Relaxed structures from a DFT study of Mo(cyclo[CCHCHCHCH])(CH2CHCH2)(CO)2 adsorbed on Mo(110)

They can include metastable forms and reference structures, such as a clean host or a free molecule. Learned potentials proposed many of the starting structures, and made any amorphous part.

A slab (C10H9Mo101O2), relaxed in rev-vdW-DF2 with the first 50 atoms held:
122
Lattice="13.6343 0 0 -4.5448 12.8545 0 0 0 25" pbc="T T F"
Mo 0 0 6
Mo 2.727 0 6
Mo 5.454 0 6
Mo 8.181 0 6
Mo 10.907 0 6
Mo -0.909 2.571 6
Mo 1.818 2.571 6
Mo 4.545 2.571 6
Mo 7.272 2.571 6
Mo 9.998 2.571 6
Mo -1.818 5.142 6
Mo 0.909 5.142 6
Mo 3.636 5.142 6
Mo 6.363 5.142 6
Mo 9.089 5.142 6
Mo -2.727 7.713 6
Mo 0 7.713 6
Mo 2.727 7.713 6
Mo 5.454 7.713 6
Mo 8.181 7.713 6
Mo -3.636 10.284 6
Mo -0.909 10.284 6
Mo 1.818 10.284 6
Mo 4.545 10.284 6
Mo 7.272 10.284 6
Mo 0.909 1.286 8.226
Mo 3.636 1.286 8.226
Mo 6.363 1.286 8.226
Mo 9.089 1.286 8.226
Mo 11.816 1.286 8.226
Mo 0 3.856 8.226
Mo 2.727 3.856 8.226
Mo 5.454 3.856 8.226
Mo 8.181 3.856 8.226
Mo 10.907 3.856 8.226
Mo -0.909 6.427 8.226
Mo 1.818 6.427 8.226
Mo 4.545 6.427 8.226
Mo 7.272 6.427 8.226
Mo 9.999 6.427 8.226
Mo -1.818 8.998 8.226
Mo 0.909 8.998 8.226
Mo 3.636 8.998 8.226
Mo 6.363 8.998 8.226
Mo 9.089 8.998 8.226
Mo -2.727 11.569 8.226
Mo 0 11.569 8.226
Mo 2.727 11.569 8.226
Mo 5.454 11.569 8.226
Mo 8.181 11.569 8.226
Mo 10.92 0.022 10.436
Mo 1.804 2.551 10.422
Mo 3.616 5.113 10.43
Mo 5.458 7.72 10.438
Mo -3.619 10.303 10.436
Mo 7.302 10.327 10.408
Mo 0.014 0.021 10.456
Mo 4.544 2.544 10.454
Mo 7.258 2.575 10.461
Mo 9.99 2.578 10.456
Mo 12.716 2.585 10.47
Mo 0.883 5.132 10.454
Mo 6.328 5.12 10.457
Mo 9.08 5.153 10.47
Mo 11.786 5.158 10.464
Mo 0.008 7.702 10.461
Mo 2.717 7.673 10.455
Mo 8.188 7.724 10.457
Mo 10.893 7.722 10.486
Mo -0.899 10.278 10.456
Mo 1.831 10.278 10.471
Mo 4.553 10.295 10.457
Mo 0.935 12.832 10.464
Mo 3.65 12.844 10.486
Mo -1.801 12.851 10.47
Mo 3.647 1.244 12.577
Mo 0.913 1.29 12.569
Mo 6.383 1.268 12.603
Mo 9.105 1.316 12.588
Mo 11.792 1.283 12.583
Mo 2.721 3.849 12.565
Mo -0.043 3.853 12.577
Mo 8.182 3.86 12.587
Mo 10.889 3.891 12.607
Mo -0.933 6.441 12.603
Mo 7.231 6.397 12.575
Mo 3.62 8.95 12.575
Mo -1.795 9.022 12.588
Mo 0.912 9.002 12.587
Mo 6.45 9.123 12.601
Mo -2.721 11.546 12.583
Mo 0.039 11.564 12.607
Mo 8.198 11.593 12.559
Mo 5.421 3.825 12.69
Mo 1.799 6.386 12.689
Mo 4.553 6.44 12.697
Mo 10.018 6.449 12.72
Mo 9.09 9.024 12.679
Mo 2.742 11.595 12.721
Mo 5.478 11.578 12.679
C 7.572 7.866 14.075
C 4.886 9.762 14.074
O 8.917 7.764 14.368
O 4.352 10.999 14.37
C 3.724 3.99 14.697
C 2.516 4.846 14.695
C 4.882 4.894 14.749
C 2.988 6.239 14.747
C 4.441 6.28 14.902
Mo 5.654 7.994 14.861
H 5.866 4.578 15.121
H 2.365 7.062 15.121
H 3.717 3.038 15.23
H 1.62 4.527 15.229
C 6.825 7.518 16.798
H 7.549 8.339 16.8
C 4.885 8.988 16.802
H 5.484 9.905 16.79
H 7.257 6.525 16.934
H 3.814 9.142 16.945
C 5.486 7.766 17.161
H 4.853 6.932 17.473

A slab (C10H9Mo101O2), relaxed in rev-vdW-DF2 with the first 50 atoms held:
122
Lattice="13.6343 0 0 -4.5448 12.8545 0 0 0 25" pbc="T T F"
Mo 0 0 6
Mo 2.727 0 6
Mo 5.454 0 6
Mo 8.181 0 6
Mo 10.907 0 6
Mo -0.909 2.571 6
Mo 1.818 2.571 6
Mo 4.545 2.571 6
Mo 7.272 2.571 6
Mo 9.998 2.571 6
Mo -1.818 5.142 6
Mo 0.909 5.142 6
Mo 3.636 5.142 6
Mo 6.363 5.142 6
Mo 9.089 5.142 6
Mo -2.727 7.713 6
Mo 0 7.713 6
Mo 2.727 7.713 6
Mo 5.454 7.713 6
Mo 8.181 7.713 6
Mo -3.636 10.284 6
Mo -0.909 10.284 6
Mo 1.818 10.284 6
Mo 4.545 10.284 6
Mo 7.272 10.284 6
Mo 0.909 1.286 8.226
Mo 3.636 1.286 8.226
Mo 6.363 1.286 8.226
Mo 9.089 1.286 8.226
Mo 11.816 1.286 8.226
Mo 0 3.856 8.226
Mo 2.727 3.856 8.226
Mo 5.454 3.856 8.226
Mo 8.181 3.856 8.226
Mo 10.907 3.856 8.226
Mo -0.909 6.427 8.226
Mo 1.818 6.427 8.226
Mo 4.545 6.427 8.226
Mo 7.272 6.427 8.226
Mo 9.999 6.427 8.226
Mo -1.818 8.998 8.226
Mo 0.909 8.998 8.226
Mo 3.636 8.998 8.226
Mo 6.363 8.998 8.226
Mo 9.089 8.998 8.226
Mo -2.727 11.569 8.226
Mo 0 11.569 8.226
Mo 2.727 11.569 8.226
Mo 5.454 11.569 8.226
Mo 8.181 11.569 8.226
Mo 8.193 0.002 10.45
Mo 10.913 0.019 10.433
Mo 4.522 2.542 10.432
Mo 3.623 5.125 10.448
Mo 6.333 5.102 10.411
Mo 2.742 7.69 10.449
Mo 8.191 7.753 10.422
Mo -3.618 10.314 10.42
Mo -0.906 10.287 10.45
Mo 7.277 10.308 10.446
Mo 0.001 0.011 10.455
Mo 2.729 0.002 10.463
Mo 1.806 2.568 10.459
Mo 7.257 2.572 10.472
Mo 9.979 2.588 10.469
Mo 12.711 2.578 10.463
Mo 0.905 5.143 10.46
Mo 9.091 5.137 10.474
Mo 11.797 5.15 10.466
Mo 0.001 7.714 10.451
Mo 5.465 7.705 10.506
Mo 10.902 7.716 10.472
Mo 1.831 10.273 10.46
Mo 4.575 10.283 10.471
Mo 0.926 12.835 10.465
Mo 7.321 6.406 12.517
Mo 6.364 1.215 12.576
Mo 0.901 1.3 12.593
Mo 3.634 1.285 12.585
Mo 9.054 1.313 12.58
Mo 11.799 1.292 12.57
Mo 2.723 3.84 12.583
Mo 5.405 3.837 12.631
Mo -0.022 3.853 12.598
Mo 10.867 3.892 12.615
Mo -0.919 6.426 12.596
Mo 1.81 6.399 12.571
Mo -1.773 9.023 12.561
Mo 0.874 8.984 12.565
Mo 3.565 8.964 12.647
Mo 9.083 9.057 12.596
Mo 5.448 11.541 12.639
Mo -2.722 11.583 12.58
Mo -0.017 11.57 12.586
Mo 8.201 11.563 12.559
Mo 8.167 3.798 12.714
Mo 4.544 6.345 12.697
Mo 10.059 6.458 12.715
Mo 2.781 11.562 12.706
Mo 6.389 9.039 12.843
C 6.097 5.425 14.063
C 8.008 7.735 14.079
O 6.597 4.158 14.336
O 9.339 7.819 14.336
C 5.502 10.286 14.644
C 4.965 8.862 14.693
C 4.314 11.211 14.677
C 3.121 10.351 14.77
C 3.532 8.972 14.879
Mo 6.282 7.204 14.983
H 2.172 10.699 15.193
H 2.91 8.18 15.293
H 6.345 10.557 15.291
H 4.367 12.108 15.299
H 8.444 5.855 16.494
C 7.622 6.542 16.695
H 6.125 4.987 16.841
C 6.327 6.054 16.971
C 5.245 6.954 17.048
H 4.221 6.585 17.112
H 7.925 7.525 17.081
H 5.407 7.963 17.447

A slab (C10H9Mo101O2), relaxed in rev-vdW-DF2 with the first 50 atoms held:
122
Lattice="13.6343 0 0 -4.5448 12.8545 0 0 0 25" pbc="T T F"
Mo 0 0 6
Mo 2.727 0 6
Mo 5.454 0 6
Mo 8.181 0 6
Mo 10.907 0 6
Mo -0.909 2.571 6
Mo 1.818 2.571 6
Mo 4.545 2.571 6
Mo 7.272 2.571 6
Mo 9.998 2.571 6
Mo -1.818 5.142 6
Mo 0.909 5.142 6
Mo 3.636 5.142 6
Mo 6.363 5.142 6
Mo 9.089 5.142 6
Mo -2.727 7.713 6
Mo 0 7.713 6
Mo 2.727 7.713 6
Mo 5.454 7.713 6
Mo 8.181 7.713 6
Mo -3.636 10.284 6
Mo -0.909 10.284 6
Mo 1.818 10.284 6
Mo 4.545 10.284 6
Mo 7.272 10.284 6
Mo 0.909 1.286 8.226
Mo 3.636 1.286 8.226
Mo 6.363 1.286 8.226
Mo 9.089 1.286 8.226
Mo 11.816 1.286 8.226
Mo 0 3.856 8.226
Mo 2.727 3.856 8.226
Mo 5.454 3.856 8.226
Mo 8.181 3.856 8.226
Mo 10.907 3.856 8.226
Mo -0.909 6.427 8.226
Mo 1.818 6.427 8.226
Mo 4.545 6.427 8.226
Mo 7.272 6.427 8.226
Mo 9.999 6.427 8.226
Mo -1.818 8.998 8.226
Mo 0.909 8.998 8.226
Mo 3.636 8.998 8.226
Mo 6.363 8.998 8.226
Mo 9.089 8.998 8.226
Mo -2.727 11.569 8.226
Mo 0 11.569 8.226
Mo 2.727 11.569 8.226
Mo 5.454 11.569 8.226
Mo 8.181 11.569 8.226
Mo 5.487 0.044 10.413
Mo 8.196 0.018 10.437
Mo 4.557 2.592 10.437
Mo 9.083 5.126 10.441
Mo -0.026 7.695 10.45
Mo 10.896 7.682 10.429
Mo -0.903 10.294 10.43
Mo 7.266 10.281 10.447
Mo 2.739 0.01 10.459
Mo -0.885 2.55 10.461
Mo 1.833 2.558 10.482
Mo 7.287 2.591 10.459
Mo 10.013 2.567 10.468
Mo 0.898 5.145 10.46
Mo 3.632 5.146 10.454
Mo 11.811 5.119 10.456
Mo 6.359 5.154 10.466
Mo 2.722 7.72 10.468
Mo 5.43 7.727 10.466
Mo 8.171 7.702 10.468
Mo 1.825 10.295 10.456
Mo 4.526 10.293 10.484
Mo 9.989 10.252 10.457
Mo -4.532 12.851 10.471
Mo 6.37 12.853 10.455
Mo 6.377 1.306 12.56
Mo 9.094 1.26 12.583
Mo 11.849 1.28 12.606
Mo 0.031 3.829 12.595
Mo 10.912 3.81 12.576
Mo 2.747 3.875 12.59
Mo 5.431 3.853 12.584
Mo 8.18 3.86 12.576
Mo 1.825 6.425 12.581
Mo 7.243 6.421 12.585
Mo 10.001 6.416 12.628
Mo 4.534 6.454 12.604
Mo 0.861 8.963 12.572
Mo 6.324 9.012 12.603
Mo 9.031 9.031 12.612
Mo -2.739 11.494 12.591
Mo 5.476 11.587 12.589
Mo 8.177 11.561 12.593
Mo 0.094 11.688 12.613
Mo 0.913 1.3 12.71
Mo 3.651 1.288 12.679
Mo -0.921 6.371 12.687
Mo -1.821 8.995 12.666
Mo 3.65 9.008 12.716
Mo 2.729 11.584 12.684
C 1.194 10.424 14.098
C -1.448 12.309 14.09
O 2.505 0.665 14.361
O 2.533 10.323 14.379
C 10.304 8.401 14.693
C 11.274 6.29 14.847
C 9.997 6.975 14.818
Mo -0.769 10.474 14.769
C -1.319 7.301 14.851
C -1.907 8.646 14.871
H 9.545 9.178 14.918
H 11.406 5.284 15.244
H -0.302 7.106 15.204
H 9.104 6.592 15.312
C 0.206 9.844 16.828
C -1.926 11.082 16.758
H -2.427 12.05 16.767
H 1.292 9.884 16.905
H -0.256 8.876 17.031
H -2.551 10.21 16.955
C -0.541 11.025 16.993
H 0.008 11.975 17.035

A slab (C10H9Mo101O2), relaxed in rev-vdW-DF2 with the first 50 atoms held:
122
Lattice="13.6343 0 0 -4.5448 12.8545 0 0 0 25" pbc="T T F"
Mo 0 0 6
Mo 2.727 0 6
Mo 5.454 0 6
Mo 8.181 0 6
Mo 10.907 0 6
Mo -0.909 2.571 6
Mo 1.818 2.571 6
Mo 4.545 2.571 6
Mo 7.272 2.571 6
Mo 9.998 2.571 6
Mo -1.818 5.142 6
Mo 0.909 5.142 6
Mo 3.636 5.142 6
Mo 6.363 5.142 6
Mo 9.089 5.142 6
Mo -2.727 7.713 6
Mo 0 7.713 6
Mo 2.727 7.713 6
Mo 5.454 7.713 6
Mo 8.181 7.713 6
Mo -3.636 10.284 6
Mo -0.909 10.284 6
Mo 1.818 10.284 6
Mo 4.545 10.284 6
Mo 7.272 10.284 6
Mo 0.909 1.286 8.226
Mo 3.636 1.286 8.226
Mo 6.363 1.286 8.226
Mo 9.089 1.286 8.226
Mo 11.816 1.286 8.226
Mo 0 3.856 8.226
Mo 2.727 3.856 8.226
Mo 5.454 3.856 8.226
Mo 8.181 3.856 8.226
Mo 10.907 3.856 8.226
Mo -0.909 6.427 8.226
Mo 1.818 6.427 8.226
Mo 4.545 6.427 8.226
Mo 7.272 6.427 8.226
Mo 9.999 6.427 8.226
Mo -1.818 8.998 8.226
Mo 0.909 8.998 8.226
Mo 3.636 8.998 8.226
Mo 6.363 8.998 8.226
Mo 9.089 8.998 8.226
Mo -2.727 11.569 8.226
Mo 0 11.569 8.226
Mo 2.727 11.569 8.226
Mo 5.454 11.569 8.226
Mo 8.181 11.569 8.226
Mo 10.913 0.019 10.433
Mo 4.522 2.542 10.432
Mo 3.624 5.125 10.448
Mo 6.333 5.102 10.411
Mo 2.742 7.69 10.449
Mo 8.191 7.753 10.422
Mo -3.617 10.314 10.42
Mo -0.905 10.287 10.45
Mo 7.278 10.308 10.446
Mo 0.001 0.011 10.455
Mo 2.73 0.002 10.463
Mo 8.193 0.002 10.45
Mo 1.806 2.568 10.459
Mo 7.257 2.572 10.472
Mo 9.979 2.588 10.469
Mo 12.711 2.578 10.463
Mo 0.905 5.143 10.46
Mo 9.091 5.136 10.473
Mo 11.797 5.149 10.466
Mo 0.001 7.713 10.451
Mo 5.465 7.705 10.506
Mo 10.903 7.716 10.472
Mo 1.832 10.273 10.46
Mo 4.575 10.283 10.471
Mo 0.927 12.835 10.465
Mo 7.322 6.406 12.517
Mo 6.365 1.215 12.576
Mo 0.901 1.3 12.593
Mo 3.634 1.285 12.585
Mo 9.054 1.312 12.58
Mo 11.799 1.292 12.57
Mo 2.723 3.84 12.583
Mo 5.406 3.837 12.632
Mo -0.021 3.853 12.598
Mo 10.867 3.892 12.615
Mo -0.918 6.426 12.596
Mo 1.81 6.399 12.571
Mo -1.773 9.024 12.561
Mo 0.875 8.983 12.565
Mo 3.566 8.963 12.648
Mo 9.085 9.059 12.595
Mo 5.449 11.54 12.639
Mo -2.721 11.584 12.58
Mo -0.017 11.57 12.586
Mo 8.201 11.564 12.558
Mo 8.167 3.799 12.715
Mo 4.544 6.345 12.696
Mo 10.06 6.458 12.714
Mo 2.781 11.561 12.707
Mo 6.391 9.039 12.843
C 6.097 5.427 14.065
C 8.013 7.736 14.077
O 6.598 4.16 14.336
O 9.344 7.82 14.334
C 5.504 10.287 14.644
C 4.969 8.861 14.695
C 4.314 11.209 14.677
C 3.122 10.347 14.77
C 3.536 8.969 14.88
Mo 6.289 7.206 14.984
H 2.174 10.694 15.193
H 2.916 8.176 15.295
H 6.347 10.56 15.29
H 4.366 12.107 15.3
H 8.478 5.905 16.501
C 7.641 6.576 16.697
H 6.177 4.991 16.851
C 6.356 6.063 16.977
C 5.256 6.939 17.05
H 4.24 6.548 17.113
H 7.922 7.569 17.075
H 5.394 7.952 17.448
